Relaxed structures: amorphous SiO2/HfO2 with an oxide layer of 75% B and 25% Sc

Each slab has the added oxide between SiO2 below and HfO2 above. Learned potentials melted, quenched and relaxed it. DFT then relaxed only its middle, for up to 12 steps.

A slab (B6Hf24O108Sc2Si24), relaxed in r2SCAN:
164
Lattice="10.5 0 0 0 10.5 0 0 0 29" pbc="T T F"
O 7.487 4.775 5.33
O 4.785 4.361 5.439
O 6.222 2.207 5.602
O 2.153 3.563 5.799
O 9.976 4.324 5.763
O 9.567 6.902 5.795
Si 6.265 3.812 5.888
O 1.538 8.068 6.015
O 0.274 1.742 6.089
Si 8.825 5.439 6.093
O 9.984 9.557 6.184
O 6.051 10.086 6.162
O 8.296 1.01 6.256
Si 0.625 3.317 6.333
Si 3.409 4.463 6.322
O 2.889 5.972 6.344
O 4.306 8.141 6.419
Si 10.488 8.053 6.533
Si 6.728 1.001 6.586
Si 9.77 0.587 6.676
Si 2.859 7.511 6.784
Si 5.507 8.925 7.165
O 6.395 3.799 7.509
O 8.242 5.737 7.579
O 6.797 7.999 7.603
O 0.604 3.731 7.887
O 3.838 4.085 7.856
O 6.477 1.127 8.214
O 0.049 7.833 8.185
O 9.853 0.628 8.283
Si 7.15 6.618 8.396
O 2.609 7.785 8.367
Si 5.287 4.387 8.518
O 4.895 9.647 8.483
O 5.663 5.964 8.584
Si 1.245 8.11 9.232
Si 5.775 0.216 9.341
Si 0.946 3.53 9.466
Si 0.114 0.485 9.692
O 1.129 9.692 9.682
O 7.84 6.858 9.825
O 0.843 1.945 9.921
O 5.357 3.699 9.951
O 2.379 4.173 9.958
O 6.981 9.961 10.108
O 10.385 4.51 10.218
O 4.883 1.121 10.353
O 1.006 7.052 10.448
O 9.475 0.248 10.837
Si 4.991 2.588 11.064
Si 0.333 5.745 11.189
Si 8.087 10.011 11.284
Si 8.061 6.97 11.415
Si 2.925 4.492 11.486
O 3.615 3.035 11.823
O 8.392 8.51 11.77
O 4.162 5.497 11.864
O 9.417 6.173 11.886
O 6.259 2.612 12.064
O 1.545 5.121 12.147
O 6.682 6.476 12.129
O 7.414 0.266 12.524
O 4.433 7.959 12.517
Si 5.145 6.514 12.683
O 2.163 9.501 12.836
Si 6.869 1.624 13.187
Si 3.323 8.622 13.523
O 8.185 2.359 13.824
Sc 1.373 0.325 14.011
B 9.416 1.835 14.011
O 0.048 2.659 14.012
O 9.722 0.507 14.156
O 5.708 1.288 14.22
O 2.975 1.393 14.18
O 5.304 6.197 14.281
O 2.67 7.534 14.52
O 4.197 9.593 14.528
Si 4.299 0.712 14.778
B 0.537 3.461 15.02
O 0.403 4.808 14.996
O 8.387 8.25 15.366
O 8.956 5.939 15.581
B 10.334 5.856 15.643
B 5.492 6.472 15.601
B 8.072 6.975 15.604
O 0.917 9.611 15.66
Hf 9.415 9.856 15.909
O 1.167 2.773 16.034
O 6.835 6.539 16.103
O 4.342 0.903 16.349
Sc 2.243 8.06 16.312
O 8.174 0.849 16.406
O 4.516 6.606 16.525
O 0.534 6.696 16.456
B 1.853 3.045 17.177
O 2.508 2.075 17.867
O 1.871 4.255 17.863
O 2.844 9.473 17.899
O 9.306 9.718 17.946
O 9.467 4.487 18.088
O 5.888 4.565 18.107
O 5.875 9.814 18.097
Hf 7.497 0.562 18.202
Hf 4.095 0.679 18.226
O 5.887 1.811 18.24
Hf 7.695 5.622 18.246
O 2.455 6.864 18.201
Hf 0.54 5.979 18.492
Hf 4.416 6.091 18.524
O 9.105 7.009 18.657
O 6.313 7.003 18.846
O 7.959 2.08 19.531
Hf 5.838 3.216 19.622
Hf 2.425 8.587 19.65
Hf 2.33 3.201 19.718
Hf 9.514 3.287 19.749
Hf 5.796 8.726 19.74
Hf 9.631 8.786 19.683
O 0.614 2.205 19.772
O 0.704 7.456 19.839
O 4.064 2.149 19.869
O 4.081 4.691 20.018
O 4.153 7.482 19.956
O 7.673 4.702 20.081
O 7.681 9.715 20.079
O 4.15 9.993 20.138
O 0.706 4.763 20.159
O 0.742 9.896 20.162
O 2.425 3.554 21.801
O 5.927 3.551 21.8
O 9.422 3.553 21.799
O 2.429 8.804 21.805
O 5.922 8.802 21.799
O 9.424 8.802 21.802
O 2.424 0.832 21.997
O 5.922 0.831 21.998
O 9.424 0.829 21.996
O 2.425 6.082 21.996
O 5.925 6.08 21.994
O 9.425 6.081 21.996
Hf 0.674 4.969 22.283
Hf 4.174 4.968 22.282
Hf 7.674 4.968 22.282
Hf 0.674 10.219 22.286
Hf 4.173 10.217 22.287
Hf 7.672 10.218 22.284
Hf 2.424 2.305 23.386
Hf 5.924 2.305 23.387
Hf 9.423 2.305 23.384
Hf 2.426 7.553 23.388
Hf 5.925 7.554 23.384
Hf 9.425 7.554 23.387
O 0.673 1.16 23.811
O 4.172 1.158 23.813
O 7.674 1.159 23.808
O 0.671 3.601 23.757
O 4.175 3.6 23.758
O 7.674 3.602 23.76
O 0.675 6.408 23.81
O 4.176 6.407 23.809
O 7.675 6.409 23.808
O 4.178 8.849 23.764
O 0.673 8.85 23.762
O 7.672 8.851 23.758

A slab (B6Hf24O108Sc2Si24), relaxed in r2SCAN:
164
Lattice="10.5 0 0 0 10.5 0 0 0 29" pbc="T T F"
O 8.751 1.072 5.39
O 0.899 1.515 5.506
O 9.747 3.645 5.597
O 7.981 8.925 5.667
O 6.188 0.344 5.867
O 3.649 1.097 5.921
O 9.071 6.394 5.874
Si 9.928 2.061 5.977
Si 7.746 10.481 6.107
O 7.373 4.471 6.246
Si 8.949 4.845 6.379
Si 2.13 1.106 6.505
Si 8.864 7.868 6.549
O 10.311 8.581 6.628
Si 5.07 1.144 6.72
O 5.533 2.681 6.886
O 1.906 10.106 7.082
Si 6.373 3.944 7.397
O 9.815 1.931 7.606
O 2.064 2.247 7.638
O 8.029 0.079 7.713
O 5.334 5.141 7.737
Si 0.784 9.171 7.765
O 9.45 4.824 7.936
O 8.181 7.773 8.034
O 4.922 0.519 8.22
Si 9.256 0.728 8.545
O 1.421 7.861 8.45
O 7.304 3.575 8.69
O 10.433 10.126 8.777
O 3.167 4.187 8.887
Si 4.35 5.271 9.006
Si 2.384 2.801 9.102
O 3.718 6.763 9.085
Si 8.441 4.648 9.222
Si 2.236 7.164 9.609
Si 8.268 7.491 9.594
O 7.659 5.994 9.703
Si 4.606 0.835 9.805
O 3.263 1.71 9.861
O 1.364 5.842 10.031
O 8.7 0.737 10.104
O 1.156 3.173 10.07
O 9.777 7.501 10.221
O 7.54 8.736 10.332
O 9.472 4.325 10.409
O 5.843 1.634 10.492
O 5.066 5.079 10.462
O 2.389 8.403 10.622
Si 0.577 4.565 10.652
O 4.276 10.101 10.818
Si 8.243 9.996 11.108
Si 3.016 9.491 11.649
Si 9.979 7.765 11.825
Si 6.44 1.495 12.005
Si 4.486 5.034 11.972
O 9.483 9.327 11.99
O 7.119 0.032 12.127
O 3.221 6.046 12.122
O 3.953 3.503 12.207
O 1.93 0.021 12.25
O 7.616 2.556 12.307
O 0.644 4.762 12.265
O 0.948 7.518 12.435
O 9.11 6.556 12.493
O 3.421 8.505 12.916
B 8.807 2.678 12.999
Si 2.445 7.176 12.986
O 5.264 1.748 13.113
O 5.608 5.306 13.115
Si 9.891 5.278 13.174
O 9.661 1.664 13.292
B 4.517 2.887 13.294
O 9.002 3.978 13.446
Hf 0.681 0.364 13.784
O 4.452 3.518 14.523
O 2.296 6.879 14.558
O 0.233 9.169 14.62
Si 5.535 4.779 14.7
O 10.232 5.807 14.659
O 6.659 0.239 15.188
O 1.849 1.067 15.166
O 6.889 4.05 15.227
O 4.297 10.104 15.243
B 5.672 9.834 15.379
O 5.172 6.097 15.568
Sc 3.774 7.852 15.633
Hf 0.321 7.518 15.767
O 5.802 8.505 15.766
O 8.613 7.529 15.988
Hf 7.137 2.011 16.085
Sc 8.848 4.991 16.056
O 9.062 3.014 16.182
Hf 3.379 0.956 16.478
O 5.214 1.85 16.657
O 2.01 8.167 16.706
B 8.569 8.344 17.073
O 0.051 5.938 17.22
Hf 6.178 7.09 17.272
O 8.147 0.801 17.412
O 7.531 5.652 17.453
O 9.849 8.754 17.457
O 4.495 4.45 17.683
O 4.18 7.261 17.735
O 7.445 8.654 17.813
O 3.584 10.1 17.857
O 0.923 2.359 17.951
O 7.189 3.091 18.024
Hf 9.463 2.323 18.074
O 3.2 2.193 18.259
B 2.054 2.938 18.435
Hf 2.662 8.538 18.529
Hf 5.25 2.685 18.575
B 10.149 9.089 18.83
O 9.434 4.041 19.067
O 2.078 4.154 19.067
O 0.958 9.252 19.054
Hf 0.345 5.534 19.169
Hf 4.073 5.503 19.186
Hf 7.503 4.899 19.342
Hf 7.642 10.467 19.259
O 5.949 6.545 19.39
O 5.92 1.086 19.631
O 2.246 6.7 19.596
O 9.002 1.363 19.746
O 9.156 6.411 19.743
O 9.156 9.226 19.689
O 5.642 4.092 19.915
O 0.477 0.1 21.369
O 3.979 0.095 21.367
O 7.483 0.094 21.368
O 3.977 5.343 21.372
O 7.478 5.345 21.369
O 0.485 5.351 21.374
O 0.48 2.628 21.56
O 3.98 2.621 21.564
O 7.482 2.621 21.563
O 0.482 7.877 21.563
O 3.98 7.87 21.566
O 7.482 7.871 21.564
Hf 2.228 1.51 21.85
Hf 5.73 1.508 21.851
Hf 9.232 1.509 21.853
Hf 2.23 6.758 21.858
Hf 5.73 6.757 21.855
Hf 9.232 6.76 21.854
Hf 0.481 4.094 22.955
Hf 3.979 4.093 22.955
Hf 7.481 4.092 22.953
Hf 0.481 9.346 22.953
Hf 3.981 9.344 22.952
Hf 7.482 9.344 22.953
O 2.229 0.139 23.322
O 5.73 0.136 23.324
O 9.229 0.137 23.328
O 2.231 5.387 23.334
O 5.729 5.386 23.327
O 9.228 5.386 23.325
O 2.228 2.945 23.379
O 5.731 2.944 23.378
O 9.232 2.945 23.381
O 2.231 8.198 23.382
O 5.731 8.196 23.378
O 9.232 8.195 23.381

A slab (B6Hf24O108Sc2Si24), relaxed in r2SCAN:
164
Lattice="10.5 0 0 0 10.5 0 0 0 29" pbc="T T F"
O 8.5 3.417 5.02
O 6.526 1.433 5.538
Si 7.221 2.867 5.939
O 3.839 0.305 6.108
O 5.876 3.805 6.152
Si 9.366 3.855 6.409
Si 5.399 0.698 6.504
O 0.466 3.497 6.629
O 9.153 5.465 6.562
O 6.089 9.77 6.772
O 1.533 9.385 6.959
Si 2.679 0.043 7.256
O 8.234 2.994 7.292
O 3.312 3.668 7.253
O 7.688 7.738 7.35
O 1.906 1.447 7.487
Si 4.943 3.433 7.463
Si 1.785 3.06 7.554
O 5.182 1.82 7.695
Si 8.811 6.591 7.682
O 10.291 7.312 7.875
Si 6.584 8.789 7.939
Si 1.046 8.331 8.138
O 5.672 4.279 8.643
O 2.461 7.602 8.581
O 5.242 8.067 8.562
O 3.459 9.999 8.602
O 8.081 5.749 8.88
O 7.314 9.8 8.988
O 1.367 3.552 9.051
Si 3.756 8.474 9.133
O 0.505 9.265 9.352
Si 6.916 4.822 9.592
O 7.77 3.666 10.378
O 9.213 0.435 10.48
Si 7.834 10.022 10.49
Si 1.314 3.417 10.647
Si 10.118 9.565 10.641
O 3.75 8.423 10.736
O 6.09 5.613 10.751
O 10.321 2.861 10.884
O 8.734 8.667 10.885
O 2.506 2.46 11.204
O 6.657 0.082 11.407
Si 8.955 3.495 11.461
O 1.42 4.842 11.462
O 0.673 9.463 11.831
O 4.423 3.972 12.142
O 9.415 4.902 12.173
Si 5.334 5.312 12.156
Si 3.975 8.149 12.319
Si 3.583 2.615 12.429
O 4.578 1.338 12.517
O 4.44 6.613 12.502
Si 0.407 5.356 12.643
Si 5.725 0.188 12.744
O 8.441 2.517 12.661
O 0.431 6.956 12.819
O 5.034 9.219 12.892
Si 1.01 8.456 13.033
O 2.606 8.366 13.168
O 6.481 5.04 13.275
O 0.066 2.234 13.735
B 9.204 2.332 13.756
O 2.692 2.729 13.803
O 6.652 0.458 14.02
O 0.855 4.655 14.071
B 6.933 5.735 14.346
O 0.249 9.179 14.27
Si 1.255 3.105 14.461
O 8.18 8.363 14.497
O 8.121 5.486 14.948
O 6.136 6.759 14.856
O 8.54 2.206 14.971
Si 9.582 8.738 15.281
Si 6.948 7.97 15.524
Hf 7.049 0.516 15.96
O 1.208 2.75 16.056
O 10.28 7.456 16.088
O 6 9.156 16.08
O 5.349 1.362 16.281
B 8.665 2.696 16.253
O 9.042 9.911 16.282
O 9.169 3.869 16.705
Hf 8.979 5.927 16.694
O 3.878 7.545 16.706
O 1.633 9.556 16.767
O 2.257 5.881 16.933
B 3.632 6.194 16.934
O 7.817 7.628 16.887
Sc 1.032 0.842 17.139
B 4.324 1.422 17.149
O 8.127 1.886 17.171
O 3.724 2.6 17.426
O 4.552 5.309 17.376
Hf 1.53 7.8 17.509
O 3.948 0.232 17.835
Sc 1.391 3.966 17.933
Hf 4.899 8.802 18.031
O 7.47 5.474 18.143
O 10.376 5.577 18.23
O 6.834 10.283 18.23
O 10.056 0.303 18.382
Hf 8.727 9.253 18.505
Hf 4.714 3.817 18.745
O 1.794 1.612 18.816
O 6.515 2.883 18.821
B 7.14 6.687 18.79
O 5.924 7.299 18.77
O 0.019 8.136 18.823
Hf 8.436 3.59 18.856
O 10.399 3.038 18.993
O 3.098 7.983 18.996
O 2.757 4.497 19.245
O 8.185 7.355 19.419
Hf 3.252 0.581 19.857
Hf 6.591 1.056 19.918
O 4.658 1.961 20.043
Hf 10.405 1.26 20.056
O 8.422 1.952 20.118
Hf 10.003 6.478 20.084
Hf 3.299 6.296 20.152
O 4.941 9.869 20.153
O 8.474 9.972 20.322
O 8.72 4.854 20.371
O 4.922 5.055 20.354
O 1.398 6.179 20.536
O 1.439 10.322 20.472
O 3.207 3.005 21.964
O 6.703 3.008 21.967
O 10.209 3.012 21.963
O 3.208 8.256 21.956
O 6.708 8.26 21.96
O 10.208 8.262 21.964
O 10.209 0.288 22.15
O 3.209 0.283 22.158
O 6.71 0.287 22.153
O 3.207 5.53 22.152
O 6.709 5.535 22.154
O 10.207 5.539 22.161
Hf 1.455 4.42 22.446
Hf 4.958 4.415 22.445
Hf 8.459 4.422 22.448
Hf 1.458 9.67 22.442
Hf 4.96 9.669 22.442
Hf 8.459 9.671 22.442
Hf 3.209 1.753 23.549
Hf 6.709 1.753 23.548
Hf 10.21 1.755 23.544
Hf 3.209 7.004 23.539
Hf 6.709 7.006 23.543
Hf 10.209 7.009 23.549
O 1.454 3.047 23.921
O 4.954 3.048 23.924
O 8.46 3.047 23.918
O 1.46 8.299 23.915
O 4.957 8.298 23.914
O 8.458 8.3 23.916
O 1.457 0.605 23.971
O 4.961 0.607 23.97
O 8.46 0.605 23.97
O 1.46 5.858 23.972
O 4.958 5.857 23.966
O 8.456 5.859 23.977

A slab (B6Hf24O108Sc2Si24), relaxed in r2SCAN:
164
Lattice="10.5 0 0 0 10.5 0 0 0 29" pbc="T T F"
O 1.021 2.878 5.483
O 8.848 3.365 5.463
O 9.662 0.844 5.614
O 3.728 3.622 5.649
O 8.934 8.699 5.61
O 1.872 5.429 5.67
O 8.555 5.945 5.693
O 6.349 4.383 5.945
O 5.6 1.878 5.951
Si 10.038 2.383 6.003
Si 2.183 3.877 6.078
Si 7.954 4.515 6.209
O 3.03 7.819 6.297
Si 8.817 10.15 6.345
Si 5.149 3.364 6.397
Si 9.135 7.288 6.412
O 4.617 9.996 6.466
O 7.244 10.468 6.462
Si 1.817 6.752 6.625
O 0.26 7.228 6.59
Si 5.798 0.552 6.842
Si 4.233 8.568 7.132
O 5.679 7.827 7.327
O 10.024 2.492 7.631
O 2.139 3.711 7.699
O 8.171 4.303 7.825
O 8.223 7.359 7.771
O 9.385 9.998 7.846
O 4.959 3.397 8.024
O 2.187 6.271 8.136
O 5.723 0.973 8.424
Si 6.803 7.678 8.496
Si 9.48 3.697 8.573
O 3.749 8.803 8.646
O 1.15 9.013 8.644
O 0.044 4.913 8.675
Si 1.66 4.864 8.732
Si 10.202 9.527 9.128
Si 5.313 2.315 9.198
O 6.389 6.437 9.458
Si 2.436 8.801 9.625
O 7.074 8.92 9.594
O 10.461 0.419 9.943
O 9.115 3.054 9.987
O 4.082 1.841 10.11
O 6.485 2.848 10.145
O 9.531 8.475 10.153
O 2.123 4.88 10.264
O 2.248 7.507 10.574
O 2.335 10.06 10.67
Si 7.821 3.298 10.93
Si 8.09 8.692 10.884
Si 1.13 0.607 11.027
Si 6.748 6.122 11.012
O 1.764 2.082 11.164
O 7.748 4.894 11.154
Si 1.877 6.117 11.315
Si 3.369 2.173 11.517
O 7.522 7.403 11.654
O 5.397 5.846 11.819
O 3.947 3.614 11.887
O 0.368 5.971 11.909
O 8.419 9.769 12.102
O 8.002 2.559 12.321
O 0.407 0.29 12.463
O 2.912 5.903 12.532
Si 4.248 5.022 12.566
O 3.571 1.194 12.787
B 0.065 6.326 13.219
Si 9.554 10.256 13.157
O 0.942 7.31 13.691
O 9.619 5.746 13.964
O 4.692 4.73 14.077
B 0.928 8.569 14.117
Sc 8.312 2.693 14.204
O 9.069 0.787 14.318
O 10.12 9.17 14.301
O 2.002 9.355 14.284
Hf 2.897 0.611 14.558
O 10.254 3.321 15.059
O 6.688 1.983 15.21
O 2.904 2.956 15.224
Si 4.116 4.083 15.424
O 7.683 4.051 15.641
O 4.312 0.074 15.663
Hf 9.399 5.147 15.924
Hf 9.754 0.059 16.191
O 1.583 0.83 16.215
B 6.675 3.126 16.162
O 3.434 5.377 16.247
O 5.347 3.641 16.332
O 10.275 6.947 16.304
Hf 1.084 2.886 16.417
Sc 6.05 0.668 16.642
O 8.017 0.009 16.94
O 6.136 6.363 17.151
O 0.265 4.489 17.311
O 2.929 8.536 17.283
O 10 1.729 17.366
B 0.056 7.63 17.386
O 10.34 9.031 17.392
O 7.022 2.459 17.523
B 3.116 5.09 17.557
Hf 4.552 7.372 17.629
O 4.464 1.51 17.777
O 2.626 3.797 17.804
O 8.557 5.386 17.821
O 5.335 9.388 17.769
Hf 3.168 10.373 17.818
O 3.353 5.964 18.533
O 0.418 7.196 18.666
Hf 8.504 1.759 18.759
Hf 6.944 5.861 18.914
O 1.559 10.416 19.066
B 2.387 3.71 19.228
Hf 10.069 5.19 19.228
Hf 5.301 2.386 19.341
O 6.154 4.119 19.377
O 5.578 7.433 19.425
O 6.689 0.802 19.452
Hf 0.155 9.232 19.468
O 9.151 0.003 19.735
O 8.938 3.481 19.742
O 1.212 4.02 19.713
Hf 5.796 9.478 19.704
O 4.046 10.396 19.824
O 3.501 3.299 19.887
O 8.609 6.79 19.902
O 4.941 1.837 21.518
O 10.189 1.834 21.498
O 4.939 5.335 21.517
O 10.189 5.329 21.502
O 4.942 8.831 21.516
O 10.189 8.834 21.5
O 2.413 1.833 21.705
O 7.66 1.83 21.702
O 2.415 5.329 21.707
O 7.66 5.331 21.695
O 2.416 8.834 21.707
O 7.661 8.83 21.692
Hf 3.53 0.083 21.999
Hf 8.778 0.08 21.979
Hf 3.531 3.581 22.003
Hf 8.778 3.581 21.98
Hf 3.532 7.082 22
Hf 8.78 7.08 21.98
Hf 0.937 1.83 23.088
Hf 6.196 1.829 23.099
Hf 0.941 5.328 23.09
Hf 6.197 5.33 23.096
Hf 0.941 8.831 23.087
Hf 6.198 8.828 23.095
O 2.086 0.081 23.52
O 4.901 0.083 23.471
O 7.344 0.075 23.513
O 10.145 0.086 23.453
O 2.089 3.578 23.524
O 4.902 3.585 23.477
O 7.345 3.581 23.513
O 10.146 3.58 23.455
O 2.087 7.081 23.517
O 4.901 7.082 23.476
O 7.345 7.08 23.511
O 10.148 7.081 23.454

A slab (B6Hf24O108Sc2Si24), relaxed in r2SCAN:
164
Lattice="10.5 0 0 0 10.5 0 0 0 29" pbc="T T F"
O 0.058 4.29 5.341
O 0.013 8.662 5.333
O 9.067 2.102 5.449
O 8.322 10.027 5.412
O 1.52 6.485 5.584
O 8.272 7.332 5.607
O 6.614 1.457 5.731
O 2.605 4.09 5.706
O 2.578 8.879 5.673
O 8.034 4.657 5.803
Si 9.26 3.594 6.01
Si 9.034 8.709 5.982
Si 8.101 0.973 6.085
Si 1.323 4.971 6.08
Si 1.286 8.006 6.061
O 4.821 10.1 6.096
O 4.25 2.17 6.19
O 4.728 7.453 6.227
O 4.949 4.838 6.529
Si 3.943 8.838 6.523
Si 5.319 1.043 6.586
Si 3.852 3.66 6.618
Si 8.076 6.075 6.61
Si 5.199 6.271 7.233
O 6.773 6.34 7.494
O 9.481 3.463 7.627
O 9.126 8.83 7.607
O 8.233 0.871 7.708
O 1.112 4.947 7.709
O 9.29 6.03 7.692
O 1.049 8.034 7.674
O 3.565 8.89 8.102
O 5.707 0.946 8.176
O 3.523 3.583 8.178
Si 10.117 4.784 8.331
Si 10.39 8.672 8.61
O 4.507 6.543 8.68
Si 7.152 0.854 8.927
O 1.491 1.993 8.955
O 0.294 10.134 9.12
Si 3.802 7.83 9.347
Si 2.711 2.991 9.438
O 7.615 2.308 9.689
O 9.719 4.346 9.837
O 10.29 7.622 9.848
Si 0.727 0.944 9.921
O 2.381 7.637 10.075
O 6.96 10.258 10.07
Si 8.938 2.97 10.396
O 2.093 4.15 10.389
O 9.968 1.727 10.519
O 3.685 2.165 10.459
O 4.789 8.014 10.634
Si 1.023 7.477 10.915
O 1.762 0.532 11.093
O 8.914 9.618 11.448
Si 3.186 1.119 11.591
Si 7.457 10.282 11.621
O 1.053 6.096 11.708
O 4.32 10.476 11.71
B 4.567 7.329 11.817
O 8.716 3.502 11.931
Si 1.7 4.64 11.883
O 4.694 5.988 11.95
O 0.794 8.612 12.041
O 7.464 1.169 12.387
O 0.544 3.754 12.592
Si 9.822 8.944 12.612
O 6.475 9.302 12.607
B 9.702 3.656 12.862
O 2.995 4.632 12.87
B 4.298 5.064 12.914
O 4.226 8.084 12.924
Si 4.855 9.574 12.928
O 2.994 1.703 13.084
O 8.986 7.65 13.111
O 5.194 4.565 13.804
O 9.763 9.97 13.853
Sc 7.907 1.678 14.229
O 9.293 3.528 14.171
O 4.436 10.391 14.325
Si 3.038 0.943 14.534
Hf 7.747 8.41 14.491
O 1.798 10.454 14.745
B 5.864 4.151 14.931
O 7.195 10.45 14.903
O 6.523 2.941 15.057
O 5.808 8.19 15.331
O 7.914 6.624 15.483
O 9.589 1.42 15.681
O 3.259 1.967 15.716
Hf 0.107 10.126 15.764
Hf 10.03 3.3 16.045
O 0.371 5.341 16.012
O 9.027 8.773 15.971
O 5.911 4.907 16.081
Hf 5.716 10.11 16.18
O 0.784 8.179 16.629
Hf 9.587 6.929 16.651
B 1.464 4.843 16.763
O 1.393 3.454 16.877
Hf 6.269 6.836 16.908
O 4.287 0.342 17.349
O 6.935 1.228 17.305
O 1.24 0.58 17.44
O 8.752 3.822 17.413
O 2.409 5.595 17.362
Sc 6.476 3.233 17.455
O 6.698 8.945 17.539
Hf 2.93 1.917 17.82
O 3.554 8.246 17.867
O 7.961 6.462 17.993
O 9.715 10.209 18.003
O 4.54 3.249 18.084
O 5.174 6.034 18.342
Hf 1.786 7.558 18.263
B 0.544 10.275 18.328
O 10.399 6.357 18.488
Hf 7.781 10.474 18.547
Hf 3.719 4.924 19.059
Hf 8.873 5.087 19.128
Hf 4.16 9.687 19.097
O 1.097 9.37 19.197
O 2.962 0.708 19.45
O 2.32 3.384 19.452
O 7.103 3.691 19.457
O 5.995 10.315 19.494
O 2.362 6.317 19.849
O 8.188 0.786 20.381
O 0.273 1.333 20.723
O 10.376 4.573 20.701
O 3.207 8.941 20.733
O 8.213 5.673 20.896
O 4.796 4.887 21.012
O 8.385 8.504 20.952
O 5.7 8.261 21.093
Hf 1.303 3.056 21.258
Hf 6.287 3.369 21.279
Hf 1.589 10.211 21.293
O 5.593 1.447 21.433
Hf 6.729 10.107 21.361
Hf 1.195 6.318 21.515
O 0.737 8.287 21.629
O 2.616 1.607 21.785
Hf 6.867 6.79 22.041
Hf 9.287 1.292 22.203
O 7.92 2.787 22.325
O 2.231 4.513 22.264
Hf 9.076 4.6 22.421
Hf 4.075 8.427 22.496
O 6.798 4.863 22.727
O 2.779 6.84 22.722
Hf 9.46 8.57 22.662
O 10.383 2.98 22.846
Hf 4.085 5.1 22.827
O 0.108 10.342 22.814
Hf 4.202 1.197 22.866
O 10.159 6.26 22.907
O 8.109 10.248 22.869
O 2.88 9.989 23.026
O 5.393 10.008 22.987
O 4.533 3.147 23.341
O 5.164 6.813 23.26
O 7.926 7.548 23.433

A slab (B6Hf24O108Sc2Si24), relaxed in r2SCAN:
164
Lattice="10.5 0 0 0 10.5 0 0 0 29" pbc="T T F"
O 4.976 3.59 5.473
O 7.311 4.863 5.525
O 5.118 6.359 5.534
O 6.064 8.851 5.586
O 5.819 0.955 5.675
O 8.28 0.032 5.806
O 8.697 2.614 5.779
O 0.345 1.408 5.852
O 3.318 1.573 5.952
Si 5.746 4.946 5.99
Si 4.845 2.131 6.225
O 3.46 8.271 6.189
Si 6.719 10.214 6.21
Si 8.514 4.124 6.337
O 9.864 5.05 6.283
Si 5.002 7.804 6.263
Si 9.296 1.217 6.355
Si 1.825 1.175 6.53
O 1.703 10.051 6.535
O 1.164 7.209 6.74
Si 2.095 8.552 7.015
Si 0.31 5.913 7.314
O 5.679 4.941 7.622
O 5.481 2.404 7.735
O 1.847 2.175 7.818
O 7.958 3.794 7.834
O 6.62 9.999 7.848
O 5.318 7.782 7.863
O 9.252 0.925 7.985
O 1.253 4.799 8.047
Si 6.4 3.652 8.306
O 9.771 6.56 8.34
O 2.117 8.838 8.614
Si 1.799 3.466 8.796
Si 5.643 9.071 8.797
O 8.858 8.914 9.014
O 4.357 10.012 9.115
Si 9.09 0.018 9.306
Si 9.334 7.46 9.554
O 3.076 3.934 9.722
Si 2.868 9.775 9.716
O 2.426 0.829 9.827
O 0.75 2.823 9.945
O 6.495 3.613 9.881
O 10.482 0.179 10.079
O 7.992 0.659 10.324
O 8.115 6.686 10.301
O 6.099 8.608 10.286
Si 1.046 1.312 10.499
O 0.107 7.492 10.56
O 2.653 9.18 11.176
Si 3.285 4.055 11.355
Si 6.369 3.685 11.467
O 4.835 3.974 11.778
Si 7.665 0.9 11.898
Si 7.892 6.342 11.87
Si 6.108 8.758 11.894
O 2.748 5.477 11.961
O 1.152 1.036 12.118
O 6.927 2.314 12.105
O 2.516 2.9 12.091
O 7.239 4.9 12.09
Si 10.421 7.525 12.156
O 6.679 10.194 12.326
O 9.793 8.978 12.435
O 6.989 7.538 12.493
O 9.344 6.394 12.585
O 4.716 8.683 12.728
O 8.927 0.822 12.93
B 1.918 1.986 12.975
O 1.299 7.358 12.991
Sc 2.289 9.849 12.962
Si 2.015 5.91 13.333
Si 9.498 9.987 13.665
O 2.85 1.171 13.777
O 0.855 4.917 13.792
O 1.026 2.562 13.989
B 0.276 3.719 14.143
B 4.477 8.557 14.084
O 0.499 10.007 14.363
O 3.259 8.957 14.53
O 9.513 3.694 14.62
O 3.01 6.201 14.611
O 8.447 9.423 14.718
O 3.505 3.899 14.94
O 5.326 8.037 15.005
O 7.805 6.351 15.118
B 3.547 5.152 15.411
Hf 2.612 2.247 15.64
Hf 7.247 8.13 15.584
B 1.039 9.761 15.662
Hf 8.142 4.564 15.753
O 1.192 8.48 16.097
O 1.433 0.392 16.323
O 6.474 3.762 16.301
O 1.159 3.162 16.446
Sc 3.309 7.808 16.4
O 4.049 5.586 16.61
O 3.858 2.506 17.321
O 4.276 9.135 17.327
O 7.63 8.389 17.415
O 8.911 5.143 17.47
O 0.964 5.778 17.467
O 9.448 2.265 17.75
Hf 5.222 4.184 17.801
O 10.012 9.48 17.903
Hf 0.255 4.017 17.985
Hf 0.49 7.604 17.958
Hf 0.429 0.817 18.192
O 6.099 6.01 18.407
O 2.277 7.924 18.497
O 2.15 0.235 19.001
O 7.292 0.404 18.977
O 1.376 2.655 18.986
O 7.022 3.748 19.039
Hf 8.338 9.24 19.149
B 5.946 7.093 19.246
Hf 3.621 9.303 19.162
Hf 3.288 2.072 19.296
Hf 8.179 2.113 19.329
Hf 8.097 5.571 19.328
O 9.687 7.29 19.521
O 4.404 3.749 19.611
O 4.768 7.597 19.679
O 4.552 0.53 19.763
O 9.724 0.554 19.8
O 9.575 4.073 19.753
O 7.148 7.495 19.778
O 3.267 2.199 21.393
O 8.518 2.195 21.392
O 3.269 5.692 21.388
O 8.517 5.697 21.388
O 3.267 9.209 21.385
O 8.515 9.207 21.384
O 0.542 2.197 21.592
O 5.793 2.194 21.582
O 0.539 5.694 21.585
O 5.791 5.69 21.589
O 0.54 9.199 21.582
O 5.789 9.194 21.585
Hf 4.674 0.445 21.874
Hf 9.924 0.447 21.877
Hf 4.674 3.941 21.879
Hf 9.926 3.944 21.88
Hf 4.68 7.443 21.875
Hf 9.927 7.447 21.872
Hf 2.011 2.196 22.979
Hf 7.257 2.192 22.975
Hf 2.012 5.694 22.971
Hf 7.262 5.691 22.974
Hf 2.011 9.199 22.969
Hf 7.262 9.196 22.971
O 3.3 0.447 23.348
O 8.549 0.444 23.349
O 8.55 3.946 23.348
O 3.304 7.448 23.341
O 8.554 7.448 23.341
O 0.858 0.444 23.403
O 6.107 0.445 23.4
O 0.861 3.948 23.406
O 3.302 3.946 23.352
O 6.11 3.94 23.404
O 0.865 7.447 23.394
O 6.115 7.442 23.4
